Relaxed structures from a DFT study of the fcc Ir(111) / 3.5 S atoms per nm² / fcc Ir(111) junction

They can include metastable forms and reference structures, such as a clean host or a free molecule. Learned potentials proposed many of the starting structures, and made any amorphous part.

The stack (Ir88S2), relaxed in r2SCAN under constraints:
90
Lattice="8.1564 0 0 -4.0782 7.0637 0 0 0 34" pbc="T T F"
Ir 0 1.57 6.5
Ir 2.719 1.57 6.5
Ir 5.438 1.57 6.5
Ir -1.359 3.924 6.5
Ir 1.359 3.924 6.5
Ir 4.078 3.924 6.5
Ir -2.719 6.279 6.5
Ir 0 6.279 6.5
Ir 2.719 6.279 6.5
Ir 1.359 0.785 8.72
Ir 4.078 0.785 8.72
Ir 6.797 0.785 8.72
Ir 0 3.139 8.72
Ir 2.719 3.139 8.72
Ir 5.438 3.139 8.72
Ir -1.359 5.494 8.72
Ir 1.359 5.494 8.72
Ir 4.078 5.494 8.72
Ir 1.339 2.349 10.91
Ir 4.078 2.354 10.915
Ir 6.792 2.357 10.927
Ir 0.002 4.704 10.897
Ir 2.708 4.708 10.911
Ir 5.436 4.708 10.923
Ir -1.357 7.058 10.917
Ir 1.361 7.058 10.918
Ir 4.075 7.062 10.933
Ir 2.664 1.575 13.095
Ir 4.03 3.918 13.098
Ir 0.023 6.257 13.092
Ir 5.375 1.55 13.154
Ir -0.039 1.571 13.187
Ir -1.396 3.919 13.154
Ir 1.35 3.913 13.171
Ir -2.702 6.297 13.168
Ir 2.704 6.275 13.182
Ir 2.833 3.039 15.345
Ir 1.313 0.809 15.377
Ir 6.722 0.79 15.424
S 4.443 1.338 15.394
Ir 0.021 3.132 15.422
S -2.235 3.876 15.398
Ir 1.478 5.427 15.404
Ir 4.133 5.46 15.356
Ir -1.133 5.81 15.39
Ir 1.436 2.291 17.616
Ir 4.159 2.252 17.617
Ir -2.628 4.634 17.632
Ir 2.813 4.626 17.616
Ir 0.069 4.685 17.626
Ir -4.012 7.008 17.629
Ir -1.275 2.258 17.691
Ir -1.317 7.02 17.704
Ir 1.469 6.973 17.692
Ir 1.42 0.731 19.88
Ir 4.152 0.716 19.859
Ir 6.87 0.72 19.894
Ir 0.077 3.086 19.87
Ir 2.789 3.075 19.859
Ir 5.507 3.072 19.859
Ir -1.285 5.428 19.878
Ir 1.436 5.416 19.88
Ir 4.146 5.423 19.87
Ir 0.067 1.511 22.096
Ir 2.788 1.507 22.089
Ir 5.506 1.514 22.089
Ir -1.292 3.866 22.082
Ir 1.43 3.863 22.093
Ir 4.147 3.863 22.088
Ir -2.651 6.22 22.09
Ir 0.07 6.222 22.086
Ir 2.788 6.217 22.091
Ir -1.287 2.294 24.292
Ir 1.432 2.294 24.292
Ir 4.151 2.294 24.292
Ir -2.646 4.648 24.292
Ir 0.073 4.648 24.292
Ir 2.792 4.648 24.292
Ir -4.006 7.003 24.292
Ir -1.287 7.003 24.292
Ir 1.432 7.003 24.292
Ir 1.432 0.724 26.512
Ir 4.151 0.724 26.512
Ir 6.87 0.724 26.512
Ir 0.073 3.079 26.512
Ir 2.791 3.079 26.512
Ir 5.51 3.079 26.512
Ir -1.287 5.433 26.512
Ir 1.432 5.433 26.512
Ir 4.151 5.433 26.512

The stack (Ir87S2), relaxed in r2SCAN under constraints:
89
Lattice="8.1564 0 0 -4.0782 7.0637 0 0 0 34" pbc="T T F"
Ir 0 1.57 6.5
Ir 2.719 1.57 6.5
Ir 5.438 1.57 6.5
Ir -1.359 3.924 6.5
Ir 1.359 3.924 6.5
Ir 4.078 3.924 6.5
Ir -2.719 6.279 6.5
Ir 0 6.279 6.5
Ir 2.719 6.279 6.5
Ir 1.359 0.785 8.72
Ir 4.078 0.785 8.72
Ir 6.797 0.785 8.72
Ir 0 3.139 8.72
Ir 2.719 3.139 8.72
Ir 5.438 3.139 8.72
Ir -1.359 5.494 8.72
Ir 1.359 5.494 8.72
Ir 4.078 5.494 8.72
Ir 2.705 -0.001 10.918
Ir 5.44 0.011 10.914
Ir 8.144 0.002 10.911
Ir -1.344 2.361 10.919
Ir 1.36 2.36 10.925
Ir 4.094 2.352 10.915
Ir -2.708 4.689 10.911
Ir 0.014 4.721 10.924
Ir 2.729 4.706 10.912
Ir 2.789 1.59 13.115
Ir 1.385 3.933 13.117
Ir -2.773 6.225 13.058
Ir 0.048 1.587 13.198
Ir 5.497 1.618 13.168
Ir -1.333 3.915 13.155
Ir 4.114 3.915 13.181
Ir -0.014 6.317 13.15
Ir 2.711 6.269 13.155
Ir 6.796 0.71 15.371
Ir 4.259 1.044 15.366
S 0.946 1.493 15.368
Ir 2.655 3.125 15.37
S -0.907 4.462 15.368
Ir 1.217 5.43 15.369
Ir 3.984 5.45 15.369
Ir -1.826 6.589 15.371
Ir 0.047 1.589 17.538
Ir 4.112 3.912 17.548
Ir 2.786 1.589 17.625
Ir 5.487 1.617 17.566
Ir -1.334 3.913 17.576
Ir 1.382 3.932 17.618
Ir -0.016 6.316 17.59
Ir 2.707 6.266 17.579
Ir -2.776 6.226 17.68
Ir 5.441 0.009 19.811
Ir 8.138 0.005 19.82
Ir -1.342 2.358 19.814
Ir 1.36 2.355 19.806
Ir 4.096 2.353 19.817
Ir 0.007 4.72 19.802
Ir 2.728 4.701 19.811
Ir 5.447 4.684 19.82
Ir -1.374 7.06 19.815
Ir 1.355 0.783 22.043
Ir 4.072 0.781 22.048
Ir 6.786 0.784 22.04
Ir 0.007 3.144 22.042
Ir 2.715 3.131 22.049
Ir 5.43 3.13 22.031
Ir -1.365 5.492 22.05
Ir 1.36 5.492 22.013
Ir 4.071 5.492 22.022
Ir 0 1.569 24.237
Ir 2.719 1.569 24.237
Ir 5.438 1.569 24.237
Ir -1.359 3.923 24.237
Ir 1.36 3.923 24.237
Ir 4.079 3.923 24.237
Ir -2.719 6.278 24.237
Ir 0 6.278 24.237
Ir 2.719 6.278 24.237
Ir -1.359 2.353 26.457
Ir 1.36 2.353 26.457
Ir 4.079 2.353 26.457
Ir -2.719 4.708 26.457
Ir 0 4.708 26.457
Ir 2.719 4.708 26.457
Ir -4.078 7.063 26.457
Ir -1.359 7.063 26.457
Ir 1.36 7.063 26.457

The stack (Ir88S2), relaxed in r2SCAN under constraints:
90
Lattice="8.1564 0 0 -4.0782 7.0637 0 0 0 34" pbc="T T F"
Ir 0 1.57 6.5
Ir 2.719 1.57 6.5
Ir 5.438 1.57 6.5
Ir -1.359 3.924 6.5
Ir 1.359 3.924 6.5
Ir 4.078 3.924 6.5
Ir -2.719 6.279 6.5
Ir 0 6.279 6.5
Ir 2.719 6.279 6.5
Ir 1.359 0.785 8.72
Ir 4.078 0.785 8.72
Ir 6.797 0.785 8.72
Ir 0 3.139 8.72
Ir 2.719 3.139 8.72
Ir 5.438 3.139 8.72
Ir -1.359 5.494 8.72
Ir 1.359 5.494 8.72
Ir 4.078 5.494 8.72
Ir 2.718 0 10.917
Ir 5.435 0.001 10.921
Ir 1.359 2.353 10.927
Ir 4.079 2.353 10.917
Ir 6.795 2.352 10.922
Ir -2.713 4.705 10.921
Ir 0 4.71 10.928
Ir 2.724 4.709 10.932
Ir 4.079 7.06 10.919
Ir -0.011 1.565 13.134
Ir 2.712 1.579 13.138
Ir -1.358 3.922 13.148
Ir 1.354 3.929 13.149
Ir 4.067 3.931 13.131
Ir -2.729 6.274 13.134
Ir 0.004 6.275 13.136
Ir 2.711 6.275 13.145
Ir 5.438 1.564 13.161
Ir 4.074 0.769 15.343
Ir 5.407 3.148 15.321
Ir 1.365 0.782 15.353
Ir 6.79 0.785 15.367
Ir -0.017 3.126 15.352
Ir 2.748 3.119 15.363
Ir -1.377 5.518 15.354
Ir 1.349 5.525 15.385
Ir 4.088 5.497 15.38
S -0.788 3.596 17.514
Ir 0.024 1.493 17.624
Ir 2.737 1.53 17.609
Ir 1.418 3.958 17.629
Ir 4.111 4.016 17.612
Ir -0.021 6.23 17.61
Ir -2.706 6.259 17.622
Ir 2.704 6.306 17.617
S 4.986 1.959 17.922
Ir 1.36 5.522 19.831
Ir 4.103 5.518 19.841
Ir 1.371 0.788 19.85
Ir 4.097 0.78 19.851
Ir 6.836 0.771 19.876
Ir -0.018 3.148 19.863
Ir 2.717 3.153 19.862
Ir 5.431 3.162 19.899
Ir -1.364 5.521 19.877
Ir 0.011 0.01 22.097
Ir 2.72 0.014 22.106
Ir 5.438 0.013 22.078
Ir -1.353 2.373 22.072
Ir 1.378 2.362 22.094
Ir 4.076 2.364 22.104
Ir -2.713 4.735 22.102
Ir 0.009 4.714 22.07
Ir 2.723 4.72 22.073
Ir 0.006 1.583 24.284
Ir 2.724 1.583 24.284
Ir 5.443 1.583 24.284
Ir -1.354 3.937 24.284
Ir 1.365 3.937 24.284
Ir 4.084 3.937 24.284
Ir -2.713 6.292 24.284
Ir 0.006 6.292 24.284
Ir 2.724 6.292 24.284
Ir 1.365 0.798 26.504
Ir 4.084 0.798 26.504
Ir 6.803 0.798 26.504
Ir 0.006 3.152 26.504
Ir 2.724 3.152 26.504
Ir 5.443 3.152 26.504
Ir -1.354 5.507 26.504
Ir 1.365 5.507 26.504
Ir 4.084 5.507 26.504

The stack (Ir86S2), relaxed in r2SCAN under constraints:
88
Lattice="8.1564 0 0 -4.0782 7.0637 0 0 0 34" pbc="T T F"
Ir 0 1.57 6.5
Ir 2.719 1.57 6.5
Ir 5.438 1.57 6.5
Ir -1.359 3.924 6.5
Ir 1.359 3.924 6.5
Ir 4.078 3.924 6.5
Ir -2.719 6.279 6.5
Ir 0 6.279 6.5
Ir 2.719 6.279 6.5
Ir 1.359 0.785 8.72
Ir 4.078 0.785 8.72
Ir 6.797 0.785 8.72
Ir 0 3.139 8.72
Ir 2.719 3.139 8.72
Ir 5.438 3.139 8.72
Ir -1.359 5.494 8.72
Ir 1.359 5.494 8.72
Ir 4.078 5.494 8.72
Ir 2.719 0.003 10.9
Ir 6.792 2.346 10.905
Ir 1.344 2.353 10.902
Ir 4.086 2.357 10.902
Ir -2.714 4.713 10.917
Ir -0.004 4.72 10.918
Ir 2.72 4.706 10.914
Ir 4.074 7.044 10.949
Ir 1.37 7.055 10.939
Ir -0.013 1.585 13.101
Ir 2.724 1.607 13.087
Ir 1.34 3.895 13.112
Ir 4.101 3.924 13.123
Ir -0.011 6.296 13.139
Ir 5.418 1.535 13.185
Ir -1.35 3.871 13.162
Ir -2.745 6.303 13.164
Ir 2.712 6.302 13.2
S 1.596 0.173 15.33
Ir 3.891 0.883 15.326
Ir 0.043 3.065 15.325
Ir 5.469 3.099 15.327
Ir 2.72 3.361 15.327
Ir -1.264 5.35 15.326
S 2.609 5.634 15.326
Ir 5.411 1.534 17.466
Ir -0.018 1.588 17.548
Ir -1.352 3.872 17.492
Ir 1.334 3.898 17.543
Ir 4.1 3.924 17.528
Ir -2.749 6.303 17.484
Ir -0.014 6.293 17.511
Ir 2.709 6.303 17.452
Ir 2.717 1.611 17.562
Ir 6.79 2.343 19.74
Ir 1.342 2.353 19.743
Ir 4.084 2.357 19.733
Ir -2.714 4.713 19.731
Ir -0.006 4.72 19.729
Ir 2.718 4.71 19.732
Ir 4.067 7.043 19.697
Ir -1.364 7.062 19.741
Ir 1.37 7.054 19.708
Ir 1.358 0.788 21.934
Ir 4.075 0.785 21.936
Ir 2.717 3.143 21.935
Ir 5.44 3.132 21.936
Ir 6.799 0.778 21.963
Ir -0.011 3.144 21.97
Ir -1.362 5.495 21.967
Ir 1.355 5.497 21.961
Ir 4.076 5.493 21.965
Ir -0.003 1.57 24.153
Ir 2.716 1.57 24.153
Ir 5.435 1.57 24.153
Ir -1.362 3.924 24.153
Ir 1.356 3.924 24.153
Ir 4.075 3.924 24.153
Ir -2.722 6.279 24.153
Ir -0.003 6.279 24.153
Ir 2.716 6.279 24.153
Ir 2.716 0 26.373
Ir 5.435 0 26.373
Ir 8.153 0 26.373
Ir 1.356 2.354 26.373
Ir 4.075 2.354 26.373
Ir 6.794 2.354 26.373
Ir -0.003 4.709 26.373
Ir 2.716 4.709 26.373
Ir 5.435 4.709 26.373

The stack (Ir89S2), relaxed in r2SCAN under constraints:
91
Lattice="8.1564 0 0 -4.0782 7.0637 0 0 0 34" pbc="T T F"
Ir 0 1.57 6.5
Ir 2.719 1.57 6.5
Ir 5.438 1.57 6.5
Ir -1.359 3.924 6.5
Ir 1.359 3.924 6.5
Ir 4.078 3.924 6.5
Ir -2.719 6.279 6.5
Ir 0 6.279 6.5
Ir 2.719 6.279 6.5
Ir 1.359 0.785 8.72
Ir 4.078 0.785 8.72
Ir 6.797 0.785 8.72
Ir 0 3.139 8.72
Ir 2.719 3.139 8.72
Ir 5.438 3.139 8.72
Ir -1.359 5.494 8.72
Ir 1.359 5.494 8.72
Ir 4.078 5.494 8.72
Ir 2.719 0 10.919
Ir 5.437 0.009 10.908
Ir -1.355 2.357 10.925
Ir 1.359 2.355 10.923
Ir 4.073 2.356 10.924
Ir 0.001 4.708 10.915
Ir 2.716 4.707 10.916
Ir 5.436 4.705 10.921
Ir 4.078 7.063 10.92
Ir 5.437 1.551 13.132
Ir -1.354 3.921 13.145
Ir 4.074 3.922 13.145
Ir -2.719 6.284 13.134
Ir 0.009 6.283 13.134
Ir 2.709 6.284 13.135
Ir 0.001 1.563 13.161
Ir 2.716 1.562 13.163
Ir 1.359 3.92 13.155
Ir 5.437 3.087 15.319
Ir -1.29 5.452 15.337
Ir 4.008 5.451 15.338
Ir 1.359 0.823 15.37
Ir 4.086 0.783 15.384
Ir 6.788 0.784 15.386
Ir 0.009 3.126 15.394
Ir 2.709 3.127 15.392
Ir 1.358 5.497 15.384
S -2.718 5.553 17.021
Ir -1.305 2.343 17.584
Ir 4.025 2.342 17.583
Ir 2.773 0.024 17.747
Ir 8.103 0.024 17.746
Ir 1.36 2.376 17.664
Ir 0.058 4.716 17.666
Ir 2.662 4.716 17.663
Ir 1.36 7.054 17.671
S 5.438 3.876 18.313
Ir 0.009 1.583 19.944
Ir 2.712 1.585 19.946
Ir 1.362 3.934 19.947
Ir 0.011 6.304 19.94
Ir 2.711 6.306 19.94
Ir 5.439 1.546 19.964
Ir -1.289 3.98 19.994
Ir 4.01 3.979 19.994
Ir -2.716 6.346 20.013
Ir 1.362 0.815 22.209
Ir 4.085 0.802 22.181
Ir 6.796 0.802 22.181
Ir 0.009 3.146 22.203
Ir 2.714 3.146 22.202
Ir 5.44 3.146 22.206
Ir -1.355 5.507 22.194
Ir 1.362 5.512 22.186
Ir 4.078 5.507 22.195
Ir 0.001 0.013 24.391
Ir 2.72 0.013 24.391
Ir 5.439 0.013 24.391
Ir -1.358 2.368 24.391
Ir 1.361 2.368 24.391
Ir 4.08 2.368 24.391
Ir -2.717 4.723 24.391
Ir 0.001 4.723 24.391
Ir 2.72 4.723 24.391
Ir 0.001 1.583 26.611
Ir 2.72 1.583 26.611
Ir 5.439 1.583 26.611
Ir -1.358 3.938 26.611
Ir 1.361 3.938 26.611
Ir 4.08 3.938 26.611
Ir -2.717 6.292 26.611
Ir 0.001 6.292 26.611
Ir 2.72 6.292 26.611

One of the parted halves (Ir36S), relaxed in r2SCAN with the first 18 atoms held:
37
Lattice="8.1564 0 0 -4.0782 7.0637 0 0 0 34" pbc="T T F"
Ir 0 1.57 6.5
Ir 2.719 1.57 6.5
Ir 5.438 1.57 6.5
Ir -1.359 3.924 6.5
Ir 1.359 3.924 6.5
Ir 4.078 3.924 6.5
Ir -2.719 6.279 6.5
Ir 0 6.279 6.5
Ir 2.719 6.279 6.5
Ir 1.359 0.785 8.72
Ir 4.078 0.785 8.72
Ir 6.797 0.785 8.72
Ir 0 3.139 8.72
Ir 2.719 3.139 8.72
Ir 5.438 3.139 8.72
Ir -1.359 5.494 8.72
Ir 1.359 5.494 8.72
Ir 4.078 5.494 8.72
Ir -1.362 2.361 10.909
Ir 1.355 2.361 10.909
Ir 4.074 2.351 10.892
Ir -2.714 4.702 10.909
Ir -0.005 4.706 10.887
Ir 2.706 4.704 10.911
Ir -1.356 7.056 10.909
Ir 1.349 7.054 10.911
Ir 4.073 7.059 10.899
Ir -0.002 1.53 13.071
Ir 2.714 1.566 13.076
Ir 5.428 1.568 13.079
Ir 4.074 3.915 13.08
Ir -2.753 6.294 13.072
Ir 2.741 6.291 13.071
Ir -1.41 3.893 13.171
Ir 1.396 3.896 13.171
Ir -0.005 6.322 13.17
S -0.009 4.703 14.786

One of the parted halves (Ir42S), relaxed in r2SCAN with the first 18 atoms held:
43
Lattice="8.1564 0 0 -4.0782 7.0637 0 0 0 34" pbc="T T F"
Ir 0 1.57 6.5
Ir 2.719 1.57 6.5
Ir 5.438 1.57 6.5
Ir -1.359 3.924 6.5
Ir 1.359 3.924 6.5
Ir 4.078 3.924 6.5
Ir -2.719 6.279 6.5
Ir 0 6.279 6.5
Ir 2.719 6.279 6.5
Ir 1.359 0.785 8.72
Ir 4.078 0.785 8.72
Ir 6.797 0.785 8.72
Ir 0 3.139 8.72
Ir 2.719 3.139 8.72
Ir 5.438 3.139 8.72
Ir -1.359 5.494 8.72
Ir 1.359 5.494 8.72
Ir 4.078 5.494 8.72
Ir -1.362 2.365 10.927
Ir 1.35 2.357 10.934
Ir 4.085 2.357 10.933
Ir -0.002 4.705 10.925
Ir 2.716 4.702 10.887
Ir 5.435 4.706 10.925
Ir -1.362 7.056 10.923
Ir 1.363 7.062 10.913
Ir 4.072 7.061 10.914
Ir 2.718 1.565 13.087
Ir -1.362 3.913 13.109
Ir 2.715 6.243 13.139
Ir -2.716 6.343 13.135
Ir -0.01 6.343 13.136
Ir 0.021 1.556 13.156
Ir 5.411 1.557 13.158
Ir 1.396 3.866 13.187
Ir 4.037 3.868 13.187
Ir -1.366 5.467 15.203
Ir 1.253 5.542 15.215
Ir 4.177 5.543 15.219
Ir -0.067 3.197 15.291
Ir 5.496 3.196 15.289
Ir 6.797 0.629 15.35
S 6.794 2.238 16.955

One of the parted halves (Ir45S), relaxed in r2SCAN with the first 18 atoms held:
46
Lattice="8.1564 0 0 -4.0782 7.0637 0 0 0 34" pbc="T T F"
Ir 0.002 1.571 24.198
Ir 2.721 1.571 24.198
Ir 5.44 1.571 24.198
Ir -1.357 3.925 24.198
Ir 1.361 3.925 24.198
Ir 4.08 3.925 24.198
Ir -2.717 6.28 24.198
Ir 0.002 6.28 24.198
Ir 2.721 6.28 24.198
Ir 0.002 0.001 26.418
Ir 2.721 0.001 26.418
Ir 5.44 0.001 26.418
Ir -1.357 2.355 26.418
Ir 1.361 2.355 26.418
Ir 4.08 2.355 26.418
Ir -2.717 4.71 26.418
Ir 0.002 4.71 26.418
Ir 2.721 4.71 26.418
S 4.072 2.357 15.9
Ir 2.67 1.548 17.519
Ir 5.472 1.55 17.522
Ir 4.072 3.973 17.521
Ir -0.007 1.569 17.608
Ir -1.339 3.943 17.616
Ir 1.325 3.943 17.617
Ir -0.005 6.248 17.616
Ir -2.728 6.282 17.608
Ir 2.714 6.282 17.608
Ir 2.717 0.016 19.769
Ir 5.435 0.013 19.771
Ir 8.153 0.003 19.786
Ir 1.367 2.353 19.77
Ir 4.075 2.358 19.802
Ir 6.785 2.355 19.77
Ir -0.003 4.712 19.782
Ir 2.725 4.707 19.771
Ir 5.429 4.706 19.77
Ir 1.357 0.786 21.991
Ir 4.077 0.782 21.987
Ir 6.797 0.786 21.99
Ir -0.002 3.147 22
Ir 2.712 3.144 21.987
Ir 5.442 3.145 21.988
Ir -1.357 5.495 21.999
Ir 1.353 5.493 21.998
Ir 4.077 5.498 21.991

One of the parted halves (Ir51S2), relaxed in r2SCAN with the first 18 atoms held:
53
Lattice="8.1564 0 0 -4.0782 7.0637 0 0 0 34" pbc="T T F"
Ir 0.002 1.571 24.198
Ir 2.721 1.571 24.198
Ir 5.44 1.571 24.198
Ir -1.357 3.925 24.198
Ir 1.361 3.925 24.198
Ir 4.08 3.925 24.198
Ir -2.717 6.28 24.198
Ir 0.002 6.28 24.198
Ir 2.721 6.28 24.198
Ir 0.002 0.001 26.418
Ir 2.721 0.001 26.418
Ir 5.44 0.001 26.418
Ir -1.357 2.355 26.418
Ir 1.361 2.355 26.418
Ir 4.08 2.355 26.418
Ir -2.717 4.71 26.418
Ir 0.002 4.71 26.418
Ir 2.721 4.71 26.418
S 4.082 3.981 13.84
S 0.004 5.512 15.257
Ir 2.707 3.071 15.413
Ir 5.453 3.073 15.416
Ir 0.001 3.301 15.397
Ir 4.08 5.635 15.395
Ir 1.258 0.936 15.472
Ir 6.903 0.933 15.472
Ir 0.002 6.236 17.447
Ir 2.768 1.534 17.543
Ir 5.391 1.533 17.543
Ir -2.697 6.262 17.532
Ir 2.702 6.265 17.535
Ir 0.003 1.578 17.631
Ir -1.388 3.92 17.586
Ir 1.391 3.917 17.588
Ir 4.079 3.942 17.551
Ir 1.372 2.341 19.771
Ir 4.082 2.34 19.785
Ir 6.788 2.341 19.769
Ir -2.706 4.715 19.779
Ir 0.002 4.703 19.767
Ir 2.71 4.715 19.779
Ir -1.343 7.049 19.753
Ir 1.344 7.049 19.751
Ir 4.079 7.055 19.78
Ir 1.362 0.787 21.977
Ir 4.08 0.786 22.01
Ir 6.798 0.787 21.977
Ir 0.002 3.144 21.969
Ir 2.731 3.145 22.012
Ir 5.428 3.146 22.013
Ir -1.359 5.496 22.01
Ir 1.362 5.495 22.011
Ir 4.08 5.495 22.009

One of the parted halves (Ir36S), relaxed in r2SCAN with the first 18 atoms held:
37
Lattice="8.1564 0 0 -4.0782 7.0637 0 0 0 34" pbc="T T F"
Ir 0 1.57 6.5
Ir 2.719 1.57 6.5
Ir 5.438 1.57 6.5
Ir -1.359 3.924 6.5
Ir 1.359 3.924 6.5
Ir 4.078 3.924 6.5
Ir -2.719 6.279 6.5
Ir 0 6.279 6.5
Ir 2.719 6.279 6.5
Ir 1.359 0.785 8.72
Ir 4.078 0.785 8.72
Ir 6.797 0.785 8.72
Ir 0 3.139 8.72
Ir 2.719 3.139 8.72
Ir 5.438 3.139 8.72
Ir -1.359 5.494 8.72
Ir 1.359 5.494 8.72
Ir 4.078 5.494 8.72
Ir 2.715 0 10.905
Ir 8.155 0.001 10.906
Ir 1.356 2.355 10.905
Ir 4.075 2.354 10.901
Ir 6.796 2.353 10.903
Ir 0.006 4.715 10.908
Ir 2.707 4.714 10.908
Ir 5.434 4.711 10.903
Ir 1.356 7.054 10.908
Ir -0.004 1.572 13.073
Ir 2.716 1.572 13.071
Ir 5.432 1.609 13.082
Ir -1.397 3.906 13.084
Ir 4.107 3.904 13.082
Ir -2.722 6.278 13.073
Ir 1.358 3.879 13.163
Ir -0.043 6.305 13.16
Ir 2.754 6.303 13.163
S 1.354 5.495 14.785

One of the parted halves (Ir51S), relaxed in r2SCAN with the first 18 atoms held:
52
Lattice="8.1564 0 0 -4.0782 7.0637 0 0 0 34" pbc="T T F"
Ir 0.002 1.571 24.198
Ir 2.721 1.571 24.198
Ir 5.44 1.571 24.198
Ir -1.357 3.925 24.198
Ir 1.361 3.925 24.198
Ir 4.08 3.925 24.198
Ir -2.717 6.28 24.198
Ir 0.002 6.28 24.198
Ir 2.721 6.28 24.198
Ir 0.002 0.001 26.418
Ir 2.721 0.001 26.418
Ir 5.44 0.001 26.418
Ir -1.357 2.355 26.418
Ir 1.361 2.355 26.418
Ir 4.08 2.355 26.418
Ir -2.717 4.71 26.418
Ir 0.002 4.71 26.418
Ir 2.721 4.71 26.418
S 4.065 3.924 13.865
Ir 2.621 3.093 15.401
Ir 5.509 3.094 15.404
Ir 4.07 5.59 15.403
Ir 1.269 0.829 15.483
Ir 6.861 0.83 15.481
Ir -0.013 3.051 15.484
Ir 2.759 1.549 17.533
Ir 5.376 1.548 17.534
Ir -1.376 3.981 17.533
Ir 1.357 3.979 17.534
Ir -2.682 6.246 17.533
Ir 2.666 6.246 17.534
Ir -0.01 1.571 17.625
Ir 4.069 3.925 17.554
Ir -0.008 6.279 17.604
Ir 2.708 0.004 19.764
Ir 5.436 0.003 19.762
Ir 1.354 2.357 19.764
Ir 4.072 2.351 19.787
Ir 6.787 2.357 19.763
Ir -0.008 4.704 19.764
Ir 2.709 4.713 19.787
Ir 5.434 4.713 19.788
Ir 4.072 7.062 19.762
Ir 1.359 0.784 21.972
Ir 4.075 0.785 22.013
Ir 6.789 0.783 21.974
Ir -0.003 3.144 21.972
Ir 2.723 3.144 22.01
Ir 5.426 3.145 22.011
Ir -1.36 5.496 22.012
Ir 1.356 5.494 22.013
Ir 4.075 5.485 22.011

One of the parted halves (Ir42S), relaxed in r2SCAN with the first 18 atoms held:
43
Lattice="8.1564 0 0 -4.0782 7.0637 0 0 0 34" pbc="T T F"
Ir 0 1.57 6.5
Ir 2.719 1.57 6.5
Ir 5.438 1.57 6.5
Ir -1.359 3.924 6.5
Ir 1.359 3.924 6.5
Ir 4.078 3.924 6.5
Ir -2.719 6.279 6.5
Ir 0 6.279 6.5
Ir 2.719 6.279 6.5
Ir 1.359 0.785 8.72
Ir 4.078 0.785 8.72
Ir 6.797 0.785 8.72
Ir 0 3.139 8.72
Ir 2.719 3.139 8.72
Ir 5.438 3.139 8.72
Ir -1.359 5.494 8.72
Ir 1.359 5.494 8.72
Ir 4.078 5.494 8.72
Ir 5.435 0 10.912
Ir 8.155 -0.001 10.914
Ir -1.36 2.36 10.921
Ir 1.355 2.356 10.925
Ir 4.081 2.356 10.928
Ir -2.714 4.706 10.921
Ir -0.007 4.705 10.921
Ir 2.717 4.707 10.912
Ir -1.361 7.059 10.925
Ir 2.717 1.568 13.087
Ir -1.362 3.923 13.08
Ir 0.044 1.539 13.163
Ir 5.389 1.539 13.166
Ir 1.405 3.9 13.167
Ir 4.027 3.898 13.167
Ir -2.724 6.332 13.163
Ir 0.002 6.33 13.167
Ir 2.717 6.278 13.153
Ir -0.087 3.18 15.223
Ir 5.508 3.18 15.226
Ir -1.368 5.399 15.223
Ir 6.798 0.872 15.3
Ir 1.272 5.444 15.299
Ir 4.155 5.452 15.3
S 2.709 6.273 16.841

One of the parted halves (Ir45S), relaxed in r2SCAN with the first 18 atoms held:
46
Lattice="8.1564 0 0 -4.0782 7.0637 0 0 0 34" pbc="T T F"
Ir 0.002 1.571 24.198
Ir 2.721 1.571 24.198
Ir 5.44 1.571 24.198
Ir -1.357 3.925 24.198
Ir 1.361 3.925 24.198
Ir 4.08 3.925 24.198
Ir -2.717 6.28 24.198
Ir 0.002 6.28 24.198
Ir 2.721 6.28 24.198
Ir 0.002 0.001 26.418
Ir 2.721 0.001 26.418
Ir 5.44 0.001 26.418
Ir -1.357 2.355 26.418
Ir 1.361 2.355 26.418
Ir 4.08 2.355 26.418
Ir -2.717 4.71 26.418
Ir 0.002 4.71 26.418
Ir 2.721 4.71 26.418
S 5.429 0.005 15.899
Ir 5.433 1.622 17.521
Ir -0.048 6.26 17.519
Ir 2.753 6.261 17.519
Ir 0.022 1.59 17.615
Ir 2.685 1.593 17.614
Ir -1.367 3.931 17.607
Ir 1.354 3.896 17.616
Ir 4.073 3.93 17.608
Ir -2.726 6.281 17.606
Ir 2.727 0 19.767
Ir 5.435 0.005 19.801
Ir 8.145 0.003 19.768
Ir 1.357 2.36 19.781
Ir 4.085 2.354 19.769
Ir 6.788 2.353 19.769
Ir -2.721 4.715 19.785
Ir -0.002 4.726 19.769
Ir 2.716 4.725 19.77
Ir 1.359 0.793 21.998
Ir 4.073 0.791 21.987
Ir 6.802 0.791 21.986
Ir 0.004 3.14 21.999
Ir 2.713 3.14 21.997
Ir 5.437 3.144 21.99
Ir -1.362 5.497 21.99
Ir 1.358 5.492 21.987
Ir 4.079 5.496 21.99

One of the parted halves (Ir51S2), relaxed in r2SCAN with the first 18 atoms held:
53
Lattice="8.1564 0 0 -4.0782 7.0637 0 0 0 34" pbc="T T F"
Ir 0.002 1.571 24.198
Ir 2.721 1.571 24.198
Ir 5.44 1.571 24.198
Ir -1.357 3.925 24.198
Ir 1.361 3.925 24.198
Ir 4.08 3.925 24.198
Ir -2.717 6.28 24.198
Ir 0.002 6.28 24.198
Ir 2.721 6.28 24.198
Ir 0.002 0.001 26.418
Ir 2.721 0.001 26.418
Ir 5.44 0.001 26.418
Ir -1.357 2.355 26.418
Ir 1.361 2.355 26.418
Ir 4.08 2.355 26.418
Ir -2.717 4.71 26.418
Ir 0.002 4.71 26.418
Ir 2.721 4.71 26.418
S -0.019 0.045 13.72
S 4.059 3.668 13.806
Ir 4.061 5.449 15.308
Ir 1.28 0.842 15.439
Ir 6.839 0.841 15.439
Ir 2.613 3.081 15.428
Ir 5.504 3.078 15.43
Ir -0.019 3.112 15.504
Ir 2.742 1.527 17.529
Ir 5.379 1.525 17.533
Ir 1.351 3.974 17.55
Ir -2.709 6.25 17.526
Ir 2.679 6.251 17.528
Ir -0.017 1.571 17.622
Ir 4.063 3.904 17.558
Ir -1.384 3.974 17.55
Ir -0.014 6.266 17.605
Ir 4.066 2.347 19.816
Ir 1.356 2.359 19.764
Ir 6.775 2.36 19.763
Ir -0.013 4.704 19.777
Ir 2.71 4.713 19.779
Ir 5.422 4.711 19.779
Ir -1.376 7.063 19.756
Ir 1.352 7.061 19.756
Ir 4.067 7.062 19.756
Ir 1.356 0.781 21.973
Ir 4.071 0.781 22.005
Ir 6.786 0.78 21.974
Ir -0.007 3.142 21.972
Ir 2.715 3.143 22.01
Ir 5.427 3.142 22.01
Ir -1.365 5.494 22.015
Ir 1.354 5.492 22.015
Ir 4.072 5.488 22.015
